Relaxed structures: R-3m Sr3P2O8(01-15) on Pnnm CaCl2(100)

2 cells of Sr3P2O8(01-15) on 4 of CaCl2(100), with [2-1-10] along [01-2]; the film is strained by +0.5% and −2.1% in the plane and +0.7% along its normal. The learned potential PET-MAD placed the film on the substrate, for up to three pairs of terminations. DFT then relaxed up to 6 Å on each side of the interface, with the rest of the substrate held and the rest of the film rigid, and the same atoms of each slab alone.

The interface (24 Ca, 48 Cl, 96 O, 24 P and 36 Sr atoms), relaxed in r2SCAN+rVV10:
228
Lattice="8.2848 6.4713 0 -8.2848 6.4713 0 0 0 50.4" pbc="T T F"
Cl -0.003 2.683 6.744
Cl -4.146 9.155 6.744
Cl -0.003 9.155 6.744
Cl 4.139 9.155 6.744
Ca -2.074 3.172 8.315
Ca 2.068 3.172 8.315
Ca -2.074 9.644 8.315
Ca 2.068 9.644 8.315
Cl -4.144 4.245 9.83
Cl -0.002 4.245 9.83
Cl 4.141 4.245 9.83
Cl -0.002 10.716 9.83
Cl -6.215 7.404 9.869
Cl -2.073 7.404 9.869
Cl 2.07 7.404 9.869
Cl 6.212 7.404 9.869
Ca -4.145 6.452 11.412
Ca -0.002 6.452 11.412
Ca 4.14 6.452 11.412
Ca -0.002 12.923 11.412
Cl -6.214 5.391 12.837
Cl -2.071 5.391 12.837
Cl 2.071 5.391 12.837
Cl 6.214 5.391 12.837
Cl 0 2.155 13.093
Cl -4.142 8.626 13.093
Cl 0 8.626 13.093
Cl 4.142 8.626 13.093
Ca -2.071 3.236 14.516
Ca 2.071 3.236 14.516
Ca -2.071 9.707 14.516
Ca 2.071 9.707 14.516
Cl -4.142 4.316 15.939
Cl 0 4.316 15.939
Cl 4.142 4.316 15.939
Cl 0 10.787 15.939
Cl -6.214 7.552 16.195
Cl -2.071 7.552 16.195
Cl 2.071 7.552 16.195
Cl 6.214 7.552 16.195
Ca 0 0 17.618
Ca -4.142 6.471 17.618
Ca 0 6.471 17.618
Ca 4.142 6.471 17.618
Cl -6.214 5.391 19.041
Cl -2.071 5.391 19.041
Cl 2.071 5.391 19.041
Cl 6.214 5.391 19.041
Cl 0 2.155 19.297
Cl -4.142 8.626 19.297
Cl 0 8.626 19.297
Cl 4.142 8.626 19.297
Ca 2.211 9.704 20.697
Ca -2.177 9.769 20.679
Ca 2.019 3.276 20.801
Ca -2.069 3.135 20.872
Cl 2.514 7.206 21.892
Cl -0.063 4.61 22.032
Cl -2.521 7.514 22.039
Cl -4.107 3.986 22.307
Cl 0.032 10.312 22.27
Cl 4.084 4.131 22.439
Ca 0.034 7.238 22.803
Cl 1.637 1.627 22.937
Cl 6.274 7.315 22.884
Ca 0.116 12.444 24.094
Ca 3.862 6.993 24.294
Ca -4.019 8.245 24.291
Cl -5.414 5.865 24.807
Cl 1.594 8.529 24.785
Cl -1.347 6.708 24.938
Cl -2.078 10.414 25.091
O 2.877 5.998 26.208
O 4.888 7.755 26.232
O -4.834 9.045 26.282
O -0.164 12.691 26.294
O -1.309 2.785 26.39
O 0.85 4.439 26.445
O -3.183 7.291 26.965
O 1.095 10.579 26.987
P -2.483 2.168 27.117
P 1.78 5.417 27.133
Sr 0.94 2.11 27.213
Sr -0.827 8.682 27.176
Sr -1.368 5.134 27.311
Sr -4.901 5.413 27.501
Sr 5.001 5.451 27.462
P -4.065 8.445 27.472
Sr 2.624 8.495 27.489
P 0.247 11.768 27.461
O -3.396 3.349 27.629
O 0.903 6.614 27.661
O -3.181 9.482 28.208
O -0.98 11.228 28.233
O 2.475 4.755 28.348
O 6.269 7.806 28.333
O -7.213 6.194 28.418
O -5.122 7.904 28.461
O -0.612 4.081 29.349
O -1.415 7.234 29.333
O 3.581 7.292 29.355
O 0.727 8.925 29.399
O 2.745 10.42 29.438
O -3.388 5.662 29.457
O 0.898 2.127 29.852
O 5.081 5.342 29.954
Sr 3.249 3.398 30.246
Sr 7.407 6.639 30.232
Sr -3.271 3.28 30.315
Sr 0.826 6.538 30.325
P -2.494 6.629 30.257
P 1.596 9.842 30.289
P 0.044 3.261 30.461
Sr -5.746 6.51 30.53
P 4.196 6.49 30.507
Sr -1.6 9.72 30.458
O -3.372 7.784 30.81
O 0.717 11.002 30.815
O 0.944 4.174 31.322
O -1.049 2.643 31.358
O -1.836 5.875 31.417
O 3.079 5.891 31.378
O 5.076 7.42 31.365
O 2.182 9.046 31.455
O -4.791 5.267 32.346
O -0.649 8.502 32.346
O -7.662 6.909 32.426
O -5.647 8.413 32.397
O -3.519 10.145 32.426
O -1.504 11.649 32.397
O -3.316 3.295 32.942
O 0.826 6.53 32.942
P 1.517 1.36 33.283
Sr -0.97 4.594 33.295
P 5.66 4.596 33.283
Sr 3.172 7.829 33.295
Sr -3.401 7.759 33.385
Sr 0.742 10.995 33.385
P -4.178 4.459 33.493
Sr 2.451 4.461 33.48
P -0.035 7.695 33.493
Sr 6.593 7.697 33.48
O 0.656 2.526 33.83
O 4.798 5.761 33.83
O -3.284 5.38 34.353
O -6.155 7.029 34.434
O -1.156 7.109 34.376
O 0.858 8.615 34.353
O -2.012 10.264 34.434
O 2.986 10.345 34.376
O -1.597 3.141 35.426
O 3.401 3.231 35.375
O 2.545 6.377 35.426
O 7.543 6.466 35.375
O 0.53 4.873 35.455
O 4.672 8.109 35.455
O -3.409 7.73 35.971
O 0.733 10.966 35.971
P -2.718 2.56 36.312
Sr -5.205 5.793 36.324
P 1.424 5.795 36.312
Sr -1.063 9.029 36.324
Sr 0.649 2.488 36.413
Sr 4.791 5.723 36.413
Sr -1.785 5.661 36.509
P -4.271 8.894 36.522
Sr 2.358 8.896 36.509
P -0.128 12.13 36.522
O -3.58 3.725 36.859
O 0.563 6.961 36.859
O -7.52 6.579 37.382
O -5.392 8.309 37.405
O -3.377 9.815 37.382
O -1.249 11.544 37.405
O -2.105 1.757 37.463
O 2.037 4.993 37.463
O -0.835 4.43 38.404
O -1.692 7.658 38.439
O 3.308 7.666 38.404
O 2.45 10.894 38.439
O -3.671 6.119 38.487
O 0.471 9.354 38.487
O 0.652 2.464 38.986
O 4.794 5.699 38.986
Sr 3.005 3.739 39.277
P -2.767 7.027 39.348
Sr 7.148 6.975 39.277
P 1.375 10.263 39.348
P -0.197 3.639 39.541
Sr -3.595 3.753 39.5
P 3.946 6.874 39.541
Sr 0.548 6.989 39.5
Sr -5.986 6.864 39.633
Sr -1.843 10.1 39.633
O -3.63 8.158 39.977
O 0.513 11.394 39.977
O -1.298 3.035 40.436
O 0.696 4.584 40.364
O -2.075 6.204 40.433
O 2.844 6.27 40.436
O 4.838 7.82 40.364
O 2.068 9.439 40.433
O 2.272 2.448 41.392
O -4.82 5.589 41.368
O 6.414 5.684 41.392
O -0.678 8.824 41.368
O 0.439 0.79 41.895
O 4.582 4.026 41.895
O -3.486 3.564 42.164
O 0.656 6.799 42.164
Sr -1.889 1.608 42.352
Sr 2.253 4.844 42.352
Sr -1.298 5.094 42.41
Sr 2.844 8.33 42.41
P 1.307 1.928 42.515
P 5.45 5.163 42.515
P -4.393 4.786 42.627
Sr -3.774 7.955 42.608
P -0.25 8.022 42.627
Sr 0.368 11.191 42.608
O 0.339 3.088 42.938
O 4.482 6.324 42.938
O -1.461 7.42 43.316
O 2.681 10.656 43.316
O -3.489 5.652 43.491
O 0.653 8.887 43.491
O -6.089 7.944 43.647
O -1.946 11.18 43.647

The strained slab of R-3m Sr3P2O8(01-15) alone (96 O, 24 P and 36 Sr atoms), relaxed in r2SCAN+rVV10:
156
Lattice="8.2848 6.4713 0 -8.2848 6.4713 0 0 0 30.72" pbc="T T F"
O -4.94 8.818 6.631
O -0.797 12.053 6.631
O 0.741 4.6 6.794
O 4.883 7.835 6.794
O -1.297 2.846 6.945
O 2.845 6.082 6.945
O -3.098 7.178 7.336
O 1.044 10.414 7.336
P -2.499 2.241 7.645
P 1.643 5.476 7.645
Sr 1.009 2.295 7.67
Sr 5.151 5.53 7.67
P -4.063 8.34 7.763
P 0.08 11.576 7.763
Sr -1.455 5.171 7.858
Sr -5.005 5.419 7.921
Sr 2.688 8.407 7.858
Sr -0.863 8.655 7.921
O -3.41 3.463 8.106
O 0.733 6.699 8.106
O -7.332 6.23 8.397
O -3.19 9.465 8.397
O 2.084 4.687 8.906
O -5.032 7.809 8.874
O 6.226 7.922 8.906
O -0.89 11.044 8.875
O -0.673 4.084 9.842
O -1.449 7.23 9.842
O 3.469 7.32 9.842
O 2.694 10.465 9.842
O -3.427 5.67 9.931
O 0.715 8.906 9.931
O 0.871 2.111 10.282
O 5.013 5.346 10.282
Sr 3.233 3.398 10.639
Sr 7.375 6.634 10.639
P -2.549 6.635 10.748
P 1.594 9.871 10.748
Sr -3.314 3.26 10.772
Sr 0.829 6.496 10.772
P 0.014 3.241 10.919
P 4.157 6.476 10.919
Sr -5.758 6.523 10.992
Sr -1.616 9.759 10.992
O -3.415 7.814 11.267
O 0.728 11.049 11.267
O -1.067 2.609 11.818
O 0.922 4.141 11.782
O 3.075 5.845 11.818
O 5.064 7.377 11.782
O -1.909 5.897 11.923
O 2.234 9.132 11.923
O -4.798 5.27 12.798
O -5.653 8.417 12.849
O -0.655 8.506 12.798
O -1.511 11.652 12.849
O -7.669 6.912 12.879
O -3.526 10.148 12.879
O -3.323 3.298 13.394
O 0.82 6.534 13.394
P 1.511 1.363 13.736
Sr -0.977 4.597 13.747
P 5.653 4.599 13.736
Sr 3.166 7.833 13.747
Sr -3.407 7.763 13.837
Sr 0.735 10.998 13.837
P -4.185 4.463 13.945
Sr 2.444 4.465 13.933
P -0.042 7.698 13.945
Sr 6.587 7.7 13.933
O 0.649 2.529 14.282
O 4.792 5.765 14.282
O -3.291 5.383 14.805
O -1.163 7.112 14.829
O 0.851 8.619 14.805
O 2.98 10.348 14.829
O -6.162 7.032 14.886
O -2.019 10.268 14.886
O 3.394 3.234 15.827
O 7.536 6.47 15.827
O -1.604 3.145 15.878
O 0.523 4.877 15.908
O 2.538 6.381 15.878
O 4.666 8.112 15.908
O -3.416 7.734 16.423
O 0.727 10.969 16.423
P -2.725 2.563 16.765
Sr -5.212 5.797 16.776
P 1.418 5.799 16.765
Sr -1.07 9.033 16.776
Sr 0.642 2.491 16.866
Sr 4.784 5.727 16.866
Sr -1.791 5.664 16.962
P -4.277 8.898 16.974
Sr 2.351 8.9 16.962
P -0.135 12.134 16.974
O -3.586 3.729 17.311
O 0.556 6.965 17.311
O -7.527 6.583 17.834
O -3.384 9.818 17.834
O -2.112 1.761 17.915
O 2.03 4.996 17.915
O -5.398 8.312 17.858
O -1.256 11.548 17.858
O -0.841 4.434 18.856
O -3.678 6.122 18.939
O -1.699 7.662 18.892
O 3.301 7.669 18.856
O 0.465 9.358 18.939
O 2.444 10.897 18.892
O 0.645 2.467 19.439
O 4.788 5.703 19.439
Sr 2.999 3.743 19.73
Sr 7.141 6.978 19.73
P -2.774 7.031 19.8
P 1.368 10.266 19.8
P -0.204 3.642 19.993
Sr -3.602 3.757 19.952
P 3.939 6.878 19.993
Sr 0.541 6.992 19.952
Sr -5.992 6.867 20.085
Sr -1.85 10.103 20.085
O -3.636 8.162 20.43
O 0.506 11.397 20.43
O 0.689 4.588 20.817
O 4.831 7.823 20.817
O -1.305 3.038 20.888
O -2.081 6.207 20.885
O 2.837 6.274 20.888
O 2.061 9.443 20.885
O 2.265 2.452 21.845
O -4.827 5.592 21.821
O 6.407 5.687 21.845
O -0.684 8.828 21.821
O 0.433 0.794 22.348
O 4.575 4.029 22.348
O -3.493 3.567 22.617
O 0.65 6.803 22.617
Sr -1.896 1.612 22.804
Sr 2.247 4.847 22.804
Sr -1.305 5.098 22.863
Sr 2.838 8.333 22.863
P 1.301 1.931 22.967
P 5.443 5.167 22.967
P -4.4 4.79 23.079
Sr -3.781 7.959 23.06
P -0.257 8.025 23.079
Sr 0.362 11.194 23.06
O 0.333 3.092 23.39
O 4.475 6.327 23.39
O -1.468 7.424 23.768
O 2.674 10.659 23.768
O -3.496 5.655 23.943
O 0.647 8.891 23.943
O -6.095 7.948 24.1
O -1.953 11.183 24.1
